Relaxed structures from a DFT study of interstitial H near the interface of amorphous Al2O3 on amorphous InGaZn4O7

They can include metastable forms and reference structures, such as a clean host or a free molecule. Learned potentials proposed many of the starting structures, and made any amorphous part.

A periodic cell (Al52Ga11HIn11O155Zn44, charge -1), relaxed in r2SCAN:
274
Lattice="11 0 0 0 11 0 0 0 25.5228" pbc="T T T"
Al 3.594 1.344 0.028
Zn 3.556 4.402 0.057
Zn 0.53 1.333 0.216
O 5.55 3.97 0.153
O 8.529 7.692 0.232
Al 10.619 4.581 0.347
Zn 5.009 8.604 0.323
Zn 2.195 6.971 0.413
Ga 6.608 0.508 0.488
Zn 10.505 7.908 0.478
O 6.999 9.743 0.52
In 7.353 5.711 0.598
O 3.154 8.85 0.779
Zn 8.607 2.252 1.444
O 2.959 5.584 1.449
O 5.913 7.207 1.356
O 3.962 1.849 1.678
O 10.411 1.509 1.828
O 6.856 1.331 2.109
O 7.746 3.935 2.054
O 10.764 4.489 2.146
O 0.859 7.582 2.111
In 7.715 8.529 2.067
In 5.681 3.165 2.322
Zn 4.429 6.492 2.413
Zn 1.327 5.655 2.62
O 8.087 6.496 2.741
Zn 2.391 8.887 2.654
Zn 10.736 10.848 2.808
O 9.56 9.261 2.941
O 1.688 10.659 3.018
Ga 3.066 0.934 3.054
Zn 0.34 2.727 3.169
H 7.232 6.362 3.181
O 4.901 4.875 3.364
O 3.805 7.899 3.636
In 8.969 4.65 3.673
Zn 10.643 7.753 3.681
O 6.976 9.573 3.666
O 2.175 2.422 3.771
O 4.437 10.95 3.785
Zn 6.358 0.595 3.857
O 5.479 2.46 4.425
O 1.959 5.461 4.468
Zn 5.247 8.985 4.452
Ga 8.68 9.981 4.626
O 10.239 3.266 4.742
In 3.408 3.826 4.732
O 10.31 0.106 4.784
Zn 5.715 5.754 4.935
O 9.944 6.256 4.869
O 1.009 8.392 4.946
Zn 2.658 7.26 5.125
O 7.574 4.981 5.281
Zn 1.077 10.357 5.275
O 7.707 0.412 5.367
Zn 4.384 0.628 5.648
O 6.424 7.396 5.562
In 0.377 4.82 5.784
O 9.014 8.607 5.808
Zn 9.486 1.572 5.903
Ga 8.207 6.832 5.893
O 2.539 0.31 6.143
O 4.672 4.64 6.146
In 6.495 3.234 6.203
O 5.056 9.788 6.221
O 1.917 3.596 6.664
In 10.83 8.029 6.727
O 3.36 7.718 6.854
Zn 6.674 10.805 6.928
Zn 1.581 1.675 7.011
O 5.467 1.464 7.075
O 8.246 2.446 7.155
Zn 5.453 8.151 7.245
Zn 3.006 9.645 7.332
O 0.632 6.205 7.439
O 0.912 9.601 7.459
O 10.77 1.502 7.584
O 8.784 6.853 7.727
Zn 4.727 5.102 8.027
O 6.299 4.026 8.242
Zn 2.426 6.809 8.24
O 6.796 9.581 8.417
Zn 9.746 2.892 8.514
Ga 2.027 3.85 8.529
Zn 4.278 1.209 8.582
O 5.644 6.75 8.552
Zn 0.117 10.888 8.652
Zn 7.043 2.322 8.787
Zn 7.348 5.626 8.841
O 2.621 2.143 8.938
Zn 10.292 5.724 8.927
O 3.92 10.321 8.94
In 8.41 8.495 9.146
O 3.162 5.131 9.177
O 0.447 4.022 9.424
O 8.838 4.479 9.353
O 9.574 10.148 9.69
O 2.399 7.739 9.872
O 5.731 1.398 9.95
O 8.618 2.047 10.075
Zn 5.734 10.224 10.061
O 10.46 7.157 10.242
O 1.204 10.992 10.286
O 7.564 7.087 10.435
Zn 5.564 7.29 10.401
In 2.88 9.627 10.675
Ga 8.601 0.373 10.809
In 2.183 1.722 11.004
Ga 8.463 3.689 11.093
Ga 1.102 7.273 11.052
Zn 3.493 5.129 11.221
O 4.794 8.849 11.256
O 7.216 10.355 11.332
Ga 5.459 2.478 11.393
O 6.643 3.911 11.353
Zn 0.439 4.412 11.37
Zn 10.824 9.999 11.406
O 3.766 3.212 11.622
Zn 9.013 6.951 11.73
O 3.511 0.325 11.826
O 9.637 4.951 11.847
O 4.963 6.149 11.953
O 1.721 5.786 12.063
O 1.212 8.816 12.051
O 9.791 0.415 12.205
O 0.744 2.676 12.178
O 9.412 8.638 12.666
Zn 6.5 5.315 12.757
O 8.472 2.653 12.887
Zn 4.74 7.849 12.973
Zn 7.758 9.582 13.009
O 5.665 1.614 13.132
Ga 10.195 1.986 13.127
Al 4.141 0.546 13.424
O 8.014 6.229 13.621
Zn 0.031 8.587 13.684
Zn 9.681 5.288 13.791
Zn 4.291 3.298 13.95
O 3.021 7.538 13.886
Al 2.009 6.083 14.012
Ga 7.118 2.436 14.104
O 6.342 8.319 14.104
Zn 1.577 2.691 14.151
O 2.711 4.441 14.237
O 0.232 6.676 14.245
O 3.209 1.678 14.297
O 6.175 4.078 14.315
O 4.232 9.991 14.334
O 0.204 1.258 14.431
O 10.534 3.738 14.398
O 7.219 10.627 14.601
O 1.244 9.631 14.839
Al 2.865 8.931 14.938
Al 7.572 7.312 14.965
Al 5.793 9.755 15.239
Al 0.368 0 15.556
O 7.792 1.891 15.758
O 9.028 7.827 15.856
Al 8.128 0.185 15.967
Al 5.883 4.769 16.031
O 4.347 5.701 16
O 1.841 6.027 16.012
O 9.713 10.425 15.956
O 4.579 3.255 16.132
Al 10.75 3.775 16.114
Al 2.977 4.422 16.133
Al 0.198 6.71 16.066
O 6.83 6.366 16.235
O 1.486 3.259 16.261
O 5.318 0.166 16.541
O 10.099 5.423 16.594
O 3.182 8.43 16.591
O 6.343 8.899 16.695
O 7.38 4.149 16.964
Al 9.724 8.969 16.966
O 0.898 0.526 17.07
Al 4.818 1.789 17.074
O 0.325 8.2 17.069
O 9.841 2.855 17.24
Al 3.47 6.495 17.378
Al 1.601 1.998 17.525
Al 7.943 2.533 17.516
Al 8.508 5.394 17.507
O 7.723 0.016 17.715
Al 6.392 7.462 17.787
Al 1.917 8.665 17.825
O 3.272 1.536 17.926
O 3.061 4.721 17.925
Al 6.06 10.252 17.964
O 6.142 2.331 18.188
O 4.987 6.571 18.424
O 7.748 6.605 18.571
O 2.393 7.199 18.618
O 9.464 9.434 18.664
O 2.208 10.04 18.847
O 1.073 2.936 18.924
O 8.758 1.905 19.094
Al 10.171 3.078 19.093
O 9.141 4.578 19.068
O 5.963 8.829 19.07
Al 8.918 0.142 19.232
O 5.069 0.135 19.322
Al 3.311 0.357 19.251
Al 2.48 4.184 19.473
Al 5.707 3.09 19.701
O 6.418 4.685 20.038
O 3.905 3.091 20.087
O 1.103 5.293 20.061
Al 8.161 5.62 20.132
Al 5.159 5.928 20.057
O 0.709 8.414 20.149
Al 9.984 8.503 20.056
O 10.657 0.255 20.26
Al 1.996 6.959 20.326
Al 1.164 10.147 20.423
O 9.329 6.986 20.451
Al 5.007 8.644 20.549
O 3.539 5.572 20.624
O 7.738 10.801 20.55
O 2.425 0.427 20.796
Al 6.087 0.339 20.857
O 10.497 3.032 20.936
O 3.281 8.332 20.971
O 5.873 2.063 21.134
O 5.828 7.158 21.165
Al 0.538 4.363 21.421
O 9.496 9.179 21.637
O 5.273 9.978 21.649
Al 10.72 1.433 21.666
Al 4.215 2.615 21.825
O 2.154 3.759 22.039
O 8.352 5.538 21.998
O 1.8 6.637 22.134
Al 9.013 7.285 22.175
Al 8.382 10.473 22.226
O 0.923 10.067 22.366
O 9.216 1.113 22.523
Al 3.25 5.329 22.498
Al 2.319 0.318 22.595
Al 2.942 8.061 22.746
O 3.934 1.141 22.769
O 4.673 4.068 22.782
O 1.04 1.623 22.933
O 6.815 0.316 22.978
O 10.755 4.809 22.963
Al 5.942 7.222 23.043
O 7.618 7.918 23.003
O 4.181 6.821 23.14
Al 8.921 4.583 23.33
O 10.412 7.483 23.27
O 7.525 3.368 23.359
Al 10.592 9.296 23.377
Al 5.044 10.552 23.375
Al 7.877 1.653 23.541
O 3.233 9.829 23.477
Al 0.797 6.351 23.67
Al 1.622 3.272 23.784
Al 6.005 4.2 23.938
O 8.94 9.922 23.895
O 2.25 5.089 24.084
O 6.503 5.862 24.112
O 5.728 8.853 24.067
O 1.916 7.849 24.233
Al 7.69 8.849 24.557
O 3.022 2.753 24.754
Al 2.085 9.562 25.005
O 5.018 0.402 25.061
O 0.371 3.171 25.117
O 9.013 4.751 25.111
O 0.266 9.52 25.089
O 7.984 1.484 25.263
O 2.145 0.328 25.439
O 0.303 6.143 25.433

A periodic cell (Al52Ga11HIn11O155Zn44, charge -1), relaxed in r2SCAN:
274
Lattice="11 0 0 0 11 0 0 0 25.5228" pbc="T T T"
Al 3.601 1.343 0.031
O 5.561 3.98 0.149
Zn 3.561 4.406 0.052
Zn 0.527 1.311 0.218
O 8.543 7.721 0.189
Al 10.637 4.559 0.333
Zn 2.192 6.974 0.42
Zn 10.509 7.939 0.403
Zn 5.052 8.598 0.364
Ga 6.609 0.486 0.501
O 6.977 9.715 0.549
In 7.337 5.65 0.602
O 3.181 8.841 0.781
O 2.973 5.592 1.445
O 5.981 7.169 1.414
Zn 8.595 2.242 1.46
O 3.956 1.848 1.684
O 10.404 1.505 1.827
O 6.846 1.313 2.12
O 7.704 3.909 2.086
O 10.788 4.477 2.128
H 9.413 6.464 2.057
O 0.844 7.581 2.105
In 7.72 8.454 2.083
In 5.656 3.138 2.343
Zn 4.446 6.477 2.427
O 8.538 6.428 2.475
Zn 1.335 5.65 2.615
Zn 2.396 8.886 2.652
Zn 10.73 10.852 2.822
O 9.553 9.262 2.96
O 1.681 10.652 3.011
Ga 3.054 0.929 3.059
Zn 0.332 2.742 3.161
O 4.872 4.845 3.366
O 3.804 7.887 3.635
In 8.9 4.63 3.719
Zn 10.659 7.772 3.706
O 6.977 9.524 3.665
O 2.165 2.421 3.773
O 4.427 10.931 3.773
Zn 6.348 0.557 3.851
O 5.442 2.433 4.449
O 1.944 5.466 4.471
Zn 5.246 8.967 4.461
Ga 8.675 9.973 4.627
O 10.223 3.272 4.737
In 3.392 3.827 4.748
O 10.305 0.109 4.795
Zn 5.737 5.761 4.882
O 9.916 6.272 4.903
O 1.016 8.397 4.963
Zn 2.66 7.255 5.131
O 7.555 4.983 5.309
Zn 1.067 10.363 5.301
O 7.689 0.4 5.354
Zn 4.387 0.645 5.635
O 6.417 7.396 5.575
In 0.359 4.828 5.786
O 9.005 8.627 5.842
Zn 9.474 1.572 5.902
Ga 8.198 6.85 5.914
O 2.542 0.325 6.141
O 4.676 4.662 6.133
In 6.467 3.235 6.214
O 5.042 9.792 6.221
O 1.908 3.605 6.664
In 10.825 8.033 6.741
O 3.358 7.72 6.86
Zn 6.665 10.802 6.927
Zn 1.575 1.681 7.013
O 5.464 1.46 7.089
O 8.231 2.444 7.149
Zn 5.448 8.152 7.249
Zn 3.017 9.654 7.324
O 0.626 6.209 7.447
O 0.912 9.613 7.454
O 10.763 1.508 7.584
O 8.775 6.857 7.745
Zn 4.72 5.116 8.013
Zn 2.42 6.813 8.245
O 6.282 4.024 8.252
O 6.784 9.581 8.418
Zn 9.733 2.894 8.51
Ga 2.02 3.856 8.531
Zn 4.268 1.209 8.588
O 5.64 6.753 8.56
Zn 0.114 10.893 8.654
Zn 7.03 2.317 8.787
Zn 7.337 5.623 8.85
O 2.613 2.147 8.939
Zn 10.284 5.726 8.934
O 3.913 10.321 8.945
O 3.159 5.133 9.176
In 8.395 8.498 9.157
O 0.441 4.025 9.426
O 8.831 4.477 9.353
O 9.571 10.147 9.688
O 2.394 7.739 9.878
O 5.723 1.394 9.957
O 8.609 2.045 10.073
Zn 5.726 10.226 10.064
O 10.457 7.156 10.251
O 1.198 10.993 10.288
O 7.558 7.086 10.446
Zn 5.557 7.292 10.408
In 2.874 9.628 10.679
Ga 8.598 0.372 10.808
In 2.178 1.723 11.005
Ga 8.458 3.687 11.094
Ga 1.099 7.272 11.058
Zn 3.49 5.129 11.219
O 4.788 8.851 11.261
O 7.218 10.345 11.326
Ga 5.454 2.48 11.395
O 6.639 3.911 11.356
Zn 0.435 4.412 11.373
Zn 10.819 9.997 11.409
O 3.761 3.212 11.623
Zn 9.01 6.95 11.736
O 3.503 0.325 11.83
O 9.632 4.948 11.848
O 4.959 6.148 11.958
O 1.719 5.785 12.066
O 1.209 8.817 12.056
O 9.787 0.416 12.204
O 0.741 2.676 12.181
O 9.411 8.639 12.67
Zn 6.498 5.316 12.758
O 8.469 2.65 12.886
Zn 4.737 7.849 12.977
Zn 7.755 9.581 13.009
O 5.662 1.613 13.134
Ga 10.192 1.986 13.128
Al 4.137 0.546 13.427
O 8.013 6.229 13.623
Zn 0.029 8.588 13.689
Zn 9.678 5.285 13.793
O 3.018 7.537 13.887
Zn 4.29 3.298 13.952
Al 2.007 6.081 14.013
Ga 7.116 2.435 14.104
O 6.341 8.318 14.106
Zn 1.576 2.689 14.152
O 2.709 4.439 14.239
O 0.229 6.674 14.245
O 3.208 1.677 14.304
O 6.175 4.078 14.316
O 4.231 9.99 14.336
O 0.203 1.255 14.43
O 10.529 3.734 14.4
O 7.218 10.627 14.6
O 1.244 9.63 14.844
Al 2.865 8.929 14.94
Al 7.572 7.311 14.967
Al 5.793 9.754 15.24
Al 0.367 0 15.559
O 7.793 1.891 15.758
O 9.029 7.825 15.857
Al 8.128 0.185 15.966
Al 5.882 4.769 16.033
O 4.346 5.7 16
O 1.839 6.026 16.012
O 9.713 10.423 15.956
O 4.579 3.255 16.133
Al 10.748 3.773 16.115
Al 2.975 4.422 16.133
Al 0.196 6.708 16.066
O 6.83 6.365 16.237
O 1.484 3.259 16.262
O 5.318 0.164 16.541
O 10.098 5.421 16.595
O 3.183 8.426 16.591
O 6.347 8.899 16.695
O 7.38 4.148 16.967
Al 9.723 8.968 16.966
O 0.892 0.529 17.074
Al 4.818 1.789 17.071
O 0.324 8.198 17.07
O 9.84 2.855 17.243
Al 3.472 6.493 17.378
Al 1.6 1.999 17.527
Al 7.942 2.531 17.516
Al 8.508 5.392 17.51
O 7.725 0.018 17.715
Al 6.393 7.461 17.788
Al 1.917 8.66 17.824
O 3.272 1.535 17.922
O 3.061 4.72 17.925
Al 6.063 10.251 17.964
O 6.142 2.328 18.186
O 4.989 6.568 18.423
O 7.75 6.606 18.573
O 2.395 7.196 18.618
O 9.463 9.434 18.665
O 2.211 10.038 18.84
O 1.073 2.937 18.926
O 8.756 1.906 19.097
Al 10.17 3.079 19.096
O 9.143 4.58 19.072
O 5.964 8.827 19.07
Al 8.92 0.143 19.231
Al 3.315 0.354 19.244
O 5.071 0.132 19.322
Al 2.48 4.184 19.474
Al 5.711 3.087 19.699
O 6.42 4.683 20.038
O 3.909 3.09 20.085
O 1.102 5.294 20.063
Al 8.161 5.623 20.135
Al 5.159 5.925 20.056
O 0.711 8.414 20.142
Al 9.986 8.504 20.056
O 10.659 0.258 20.255
Al 1.996 6.959 20.325
Al 1.167 10.148 20.414
O 9.325 6.991 20.457
Al 5.008 8.64 20.549
O 7.738 10.798 20.55
O 3.538 5.57 20.623
O 2.431 0.428 20.786
Al 6.087 0.335 20.858
O 10.496 3.034 20.939
O 3.283 8.33 20.972
O 5.878 2.06 21.131
O 5.827 7.154 21.164
Al 0.537 4.365 21.423
O 9.509 9.188 21.639
Al 10.722 1.433 21.664
O 5.277 9.972 21.652
Al 4.223 2.609 21.82
O 2.152 3.758 22.036
O 8.351 5.539 22.003
O 1.801 6.638 22.136
Al 9.013 7.285 22.181
Al 8.38 10.472 22.224
O 0.935 10.064 22.348
O 9.217 1.114 22.523
Al 3.25 5.327 22.495
Al 2.327 0.313 22.583
Al 2.945 8.058 22.748
O 3.94 1.136 22.763
O 4.674 4.066 22.774
O 1.049 1.614 22.925
O 6.816 0.313 22.98
O 10.752 4.816 22.962
Al 5.945 7.223 23.043
O 7.614 7.937 22.984
O 4.184 6.816 23.139
Al 8.921 4.577 23.332
O 10.417 7.491 23.273
O 7.526 3.361 23.36
Al 10.595 9.309 23.355
Al 5.048 10.546 23.379
O 3.237 9.827 23.476
Al 7.88 1.645 23.55
Al 0.799 6.348 23.668
Al 1.637 3.257 23.779
Al 6.006 4.2 23.927
O 8.942 9.932 23.893
O 2.251 5.083 24.083
O 6.513 5.862 24.107
O 5.728 8.845 24.08
O 1.921 7.846 24.239
Al 7.689 8.857 24.553
O 3.041 2.752 24.749
Al 2.108 9.563 25.006
O 5.023 0.401 25.063
O 0.383 3.149 25.103
O 9.018 4.724 25.117
O 0.283 9.547 25.062
O 7.978 1.472 25.275
O 0.297 6.139 25.43
O 2.158 0.326 25.451

A periodic cell (Al52Ga11HIn11O155Zn44, charge +1), relaxed in r2SCAN:
274
Lattice="11 0 0 0 11 0 0 0 25.5228" pbc="T T T"
O 2.162 0.314 0.011
Al 3.603 1.341 0.056
Zn 3.584 4.381 0.071
Zn 0.537 1.327 0.187
O 5.582 3.98 0.188
O 8.544 7.7 0.241
Zn 2.31 6.883 0.268
Zn 5.026 8.617 0.316
Al 10.634 4.595 0.355
Ga 6.63 0.518 0.483
Zn 10.543 7.918 0.472
O 7.006 9.752 0.521
In 7.383 5.752 0.579
O 3.163 8.801 0.774
Zn 8.63 2.261 1.432
O 5.937 7.215 1.374
O 2.975 5.586 1.458
O 3.976 1.867 1.707
O 10.437 1.536 1.847
O 6.875 1.339 2.115
O 7.793 3.938 2.085
In 7.729 8.548 2.054
O 10.774 4.506 2.163
O 0.805 7.606 2.161
In 5.72 3.177 2.305
Zn 4.434 6.517 2.403
Zn 1.325 5.725 2.583
Zn 2.364 8.872 2.613
O 8.119 6.519 2.765
Zn 10.753 10.864 2.802
O 9.553 9.311 2.926
O 1.694 10.653 3.047
Ga 3.065 0.933 3.055
Zn 0.36 2.753 3.16
H 7.253 6.393 3.179
O 4.924 4.895 3.345
O 3.793 7.909 3.633
O 6.958 9.58 3.646
In 8.992 4.678 3.68
Zn 10.603 7.797 3.722
O 2.184 2.428 3.787
O 4.425 10.973 3.824
Zn 6.327 0.614 3.859
O 5.505 2.504 4.395
O 1.985 5.461 4.433
Zn 5.257 8.965 4.443
Ga 8.656 10.003 4.591
O 10.267 3.295 4.745
In 3.441 3.834 4.674
O 10.296 0.126 4.782
Zn 5.725 5.738 4.933
O 9.979 6.223 4.891
O 0.979 8.369 4.997
Zn 2.649 7.285 5.117
O 7.59 4.987 5.291
Zn 1.028 10.326 5.299
O 7.691 0.417 5.359
O 6.412 7.378 5.565
Zn 4.333 0.526 5.703
In 0.423 4.831 5.746
O 9.031 8.565 5.671
Zn 9.478 1.555 5.925
Ga 8.188 6.837 5.897
O 4.65 4.631 6.127
O 2.487 0.256 6.185
In 6.477 3.213 6.2
O 5.095 9.753 6.207
O 1.881 3.59 6.655
In 10.763 7.982 6.761
O 3.33 7.723 6.858
Zn 6.673 10.796 6.929
O 5.431 1.447 7.047
Zn 1.578 1.663 7.035
O 8.232 2.443 7.145
Zn 5.433 8.158 7.267
O 0.618 6.157 7.421
Zn 2.89 9.601 7.412
O 0.819 9.57 7.476
O 10.754 1.506 7.58
O 8.858 6.953 7.704
Zn 4.708 5.09 8.017
O 6.276 4.015 8.218
Zn 2.406 6.785 8.233
O 6.794 9.567 8.412
Zn 9.74 2.879 8.536
Ga 2.005 3.841 8.525
O 5.639 6.734 8.54
Zn 4.272 1.196 8.592
Zn 0.095 10.898 8.671
Zn 7.038 2.333 8.799
O 2.597 2.127 8.896
Zn 7.305 5.604 8.9
O 3.894 10.307 8.93
Zn 10.273 5.722 8.953
O 3.14 5.128 9.146
In 8.39 8.515 9.235
O 8.815 4.479 9.326
O 0.419 4.016 9.405
O 9.563 10.168 9.686
O 2.343 7.762 9.83
O 5.732 1.387 9.94
O 8.604 2.05 10.071
Zn 5.714 10.217 10.065
O 10.425 7.179 10.224
O 1.196 10.996 10.282
O 7.545 7.05 10.432
Zn 5.537 7.273 10.4
In 2.866 9.618 10.694
Ga 8.586 0.38 10.82
In 2.181 1.716 11.001
Ga 1.072 7.285 11.039
Ga 8.448 3.685 11.107
Zn 3.472 5.118 11.245
O 4.78 8.834 11.242
O 6.623 3.922 11.318
O 7.236 10.289 11.29
Ga 5.439 2.482 11.383
Zn 0.432 4.405 11.375
Zn 10.817 10.022 11.437
O 3.736 3.198 11.518
O 3.527 0.321 11.802
O 9.629 4.951 11.827
Zn 8.991 6.942 11.759
O 4.95 6.142 11.945
O 1.704 5.791 12.026
O 1.206 8.821 12.04
O 9.77 0.431 12.21
O 0.735 2.672 12.158
O 9.415 8.649 12.639
Zn 6.482 5.306 12.763
O 8.457 2.658 12.867
Zn 4.744 7.845 12.984
Zn 7.757 9.582 13.017
O 5.664 1.621 13.108
Ga 10.189 2.003 13.141
Al 4.148 0.536 13.409
O 8.012 6.231 13.601
Zn 0.021 8.582 13.689
Zn 9.675 5.277 13.791
O 3.014 7.535 13.867
Zn 4.31 3.28 14.034
Al 2.002 6.081 14.018
Ga 7.118 2.432 14.103
Zn 1.582 2.684 14.148
O 6.353 8.321 14.095
O 2.716 4.436 14.21
O 0.216 6.665 14.214
O 3.212 1.671 14.269
O 6.181 4.078 14.317
O 4.236 9.982 14.321
O 0.223 1.24 14.404
O 10.51 3.711 14.385
O 7.214 10.641 14.587
O 1.242 9.619 14.831
Al 2.865 8.922 14.934
Al 7.58 7.31 14.963
Al 5.795 9.76 15.24
Al 0.368 10.993 15.547
O 7.798 1.896 15.749
O 9.059 7.815 15.832
O 9.711 10.419 15.943
Al 8.13 0.188 15.961
Al 5.887 4.777 16.044
O 4.341 5.701 15.994
O 1.816 6.019 15.977
Al 0.171 6.714 16.046
O 4.578 3.253 16.136
Al 10.742 3.763 16.106
Al 2.957 4.441 16.129
O 1.483 3.256 16.245
O 6.828 6.37 16.226
O 5.32 0.164 16.536
O 10.091 5.41 16.573
O 3.188 8.419 16.585
O 6.377 8.905 16.689
O 7.38 4.147 16.973
Al 9.728 8.967 16.962
O 0.9 0.523 17.058
Al 4.821 1.787 17.084
O 0.328 8.194 17.066
O 9.841 2.848 17.242
Al 3.495 6.502 17.389
Al 1.6 1.995 17.516
Al 7.944 2.525 17.523
Al 8.522 5.378 17.517
O 7.728 0.037 17.712
Al 6.41 7.464 17.788
Al 1.919 8.66 17.82
O 3.271 1.541 17.926
O 3.056 4.733 17.916
Al 6.071 10.255 17.959
O 6.142 2.333 18.197
O 5.008 6.564 18.424
O 7.766 6.604 18.565
O 2.407 7.201 18.62
O 9.463 9.437 18.661
O 2.207 10.038 18.842
O 1.077 2.937 18.916
O 8.763 1.911 19.107
Al 10.18 3.076 19.099
O 9.158 4.579 19.076
O 5.967 8.831 19.066
Al 8.926 0.148 19.234
Al 3.309 0.355 19.244
O 5.068 0.134 19.311
Al 2.479 4.179 19.456
Al 5.714 3.101 19.708
O 3.908 3.107 20.095
O 6.43 4.694 20.052
O 1.12 5.286 20.07
Al 8.172 5.621 20.135
Al 5.17 5.938 20.066
Al 9.986 8.506 20.055
O 0.712 8.41 20.153
O 10.663 0.253 20.266
Al 2.004 6.958 20.326
Al 1.17 10.143 20.418
O 9.329 6.991 20.458
Al 5.012 8.66 20.55
O 3.553 5.587 20.641
O 7.74 10.808 20.555
Al 6.085 0.348 20.832
O 2.43 0.431 20.794
O 10.519 3.031 20.948
O 3.284 8.348 20.975
O 5.874 2.067 21.139
O 5.829 7.174 21.176
Al 0.556 4.362 21.431
O 9.499 9.181 21.645
Al 10.733 1.429 21.672
O 5.279 9.997 21.652
Al 4.221 2.625 21.832
O 8.362 5.541 22.012
O 2.166 3.767 22.077
O 1.803 6.635 22.141
Al 9.013 7.293 22.177
Al 8.386 10.482 22.226
O 0.936 10.066 22.369
O 9.226 1.118 22.53
Al 3.261 5.343 22.506
Al 2.331 0.32 22.587
Al 2.94 8.082 22.738
O 3.937 1.154 22.784
O 4.68 4.072 22.81
O 6.826 0.322 23.012
O 1.048 1.616 22.965
O 10.774 4.81 22.983
Al 5.941 7.237 23.047
O 7.621 7.917 23.016
O 4.178 6.843 23.162
Al 8.939 4.585 23.334
O 10.404 7.489 23.288
O 7.54 3.376 23.385
Al 10.598 9.305 23.374
Al 5.055 10.577 23.375
Al 7.893 1.658 23.546
O 3.238 9.849 23.499
Al 0.783 6.36 23.657
Al 1.631 3.273 23.8
Al 6.021 4.207 23.948
O 8.951 9.931 23.901
O 2.276 5.112 24.12
O 6.492 5.876 24.136
O 5.737 8.869 24.072
O 1.898 7.875 24.215
Al 7.698 8.863 24.55
O 3.018 2.748 24.788
Al 2.093 9.566 25.016
O 5.029 0.414 25.084
O 0.378 3.176 25.14
O 9.026 4.765 25.127
O 0.271 9.546 25.101
O 8.015 1.492 25.275
O 0.332 6.153 25.451
